Relaxed structures: Pm-3m YAg(110) on Pnma TiSi(110)

2 cells of YAg(110) on 1 of TiSi(110), with [1-10] along [001]; the film is strained by +3.1% and −2.3% in the plane and −0.5% along its normal. The learned potential PET-MAD placed the film on the substrate, for up to three pairs of terminations. DFT then relaxed up to 6 Å on each side of the interface, with the rest of the substrate held and the rest of the film rigid, and the same atoms of each slab alone.

The interface (10 Ag, 16 Si, 16 Ti and 10 Y atoms), relaxed in r2SCAN+rVV10:
52
Lattice="4.9881 0 0 0 7.4433 0 0 0 38.4" pbc="T T F"
Ti 1.946 5.649 7.344
Si 4.44 4.837 7.415
Si 1.782 0.673 7.639
Ti 4.365 7.326 8.293
Ti 0.637 2.788 8.72
Si 3.182 2.088 8.89
Si 0.682 5.229 9.403
Ti 3.116 4.489 9.777
Ti 1.85 7.371 10.222
Si 4.242 6.614 10.685
Si 1.804 2.362 10.918
Ti 4.354 1.622 11.323
Ti 0.635 4.475 11.829
Si 3.214 3.738 12.226
Si 0.722 6.939 12.496
Ti 3.133 6.191 12.913
Ti 1.855 1.627 13.383
Si 4.273 0.87 13.801
Si 1.783 4.095 14.094
Ti 4.359 3.349 14.464
Ti 0.637 6.214 15.001
Si 3.193 5.471 15.412
Si 0.751 1.239 15.627
Ti 3.144 0.479 16.125
Ti 1.89 3.373 16.546
Si 4.334 2.65 16.872
Si 1.769 5.79 17.383
Ti 4.329 5.082 17.663
Ti 0.602 0.52 18.029
Si 3.146 7.202 18.7
Ti 3.11 2.261 18.93
Si 0.646 2.976 18.863
Y 1.636 5.144 20.367
Ag 4.107 6.991 21.009
Y 1.457 1.349 21.096
Ag 4.171 3.41 21.152
Ag 1.45 6.852 23.35
Ag 1.411 3.443 23.36
Y 3.949 5.194 23.437
Y 3.957 1.455 23.494
Y 1.472 1.442 25.956
Ag 3.966 3.303 25.956
Y 1.472 5.164 25.956
Ag 3.966 7.025 25.956
Y 3.961 1.442 28.47
Y 3.961 5.164 28.47
Ag 1.468 3.306 28.593
Ag 1.468 7.027 28.593
Ag 3.958 3.31 30.78
Ag 3.958 7.032 30.78
Y 1.467 1.449 31.06
Y 1.467 5.171 31.06

The strained slab of Pm-3m YAg(110) alone (10 Ag and 10 Y atoms), relaxed in r2SCAN+rVV10:
20
Lattice="4.9881 0 0 0 7.4433 0 0 0 24" pbc="T T F"
Y 1.517 1.427 6.907
Y 1.517 5.149 6.906
Ag 4.01 3.286 7.202
Ag 4.01 7.008 7.202
Ag 1.516 3.286 9.365
Ag 1.517 7.006 9.366
Y 4.012 1.422 9.517
Y 4.011 5.144 9.517
Y 1.52 1.424 12
Ag 4.014 3.285 12
Y 1.52 5.146 12
Ag 4.014 7.006 12
Y 4.008 1.424 14.513
Y 4.008 5.146 14.513
Ag 1.516 3.287 14.637
Ag 1.516 7.009 14.637
Ag 4.006 3.291 16.824
Ag 4.006 7.013 16.824
Y 1.514 1.431 17.103
Y 1.514 5.153 17.103

The interface (10 Ag, 16 Si, 16 Ti and 10 Y atoms), relaxed in r2SCAN+rVV10:
52
Lattice="4.9881 0 0 0 7.4433 0 0 0 38.4" pbc="T T F"
Si 1.836 0.611 7.075
Ti 4.349 0.014 7.692
Ti 0.602 2.746 8.193
Si 3.133 2.145 8.276
Si 0.633 5.261 8.546
Ti 3.092 4.509 9.204
Ti 1.853 7.362 9.603
Si 4.268 6.593 10.023
Si 1.816 2.371 10.327
Ti 4.36 1.622 10.701
Ti 0.645 4.509 11.142
Si 3.232 3.751 11.609
Si 0.725 6.955 11.875
Ti 3.129 6.202 12.296
Ti 1.855 1.627 12.747
Si 4.266 0.879 13.165
Si 1.772 4.101 13.443
Ti 4.349 3.353 13.861
Ti 0.647 6.239 14.318
Si 3.222 5.491 14.724
Si 0.73 1.269 15.028
Ti 3.156 0.507 15.493
Ti 1.864 3.406 15.936
Si 4.279 2.641 16.351
Si 1.835 5.909 16.566
Ti 4.402 5.158 16.945
Ti 0.643 0.516 17.45
Si 3.18 7.207 18.127
Si 0.685 2.894 18.298
Ti 3.12 2.285 18.623
Ti 1.879 5.012 18.867
Si 4.318 4.557 19.34
Y 0.308 6.871 20.697
Y 0.483 2.897 21.213
Ag 2.896 1.104 21.374
Ag 2.935 4.787 21.45
Ag 0.386 0.941 23.6
Ag 0.353 4.869 23.559
Y 2.858 6.622 23.69
Y 2.891 2.879 23.78
Ag 2.874 1.037 26.21
Y 0.38 2.897 26.21
Ag 2.874 4.758 26.21
Y 0.38 6.619 26.21
Y 2.869 2.897 28.724
Y 2.869 6.619 28.724
Ag 0.377 1.039 28.848
Ag 0.377 4.761 28.848
Ag 2.866 1.043 31.035
Ag 2.866 4.765 31.035
Y 0.375 2.904 31.314
Y 0.375 6.626 31.314
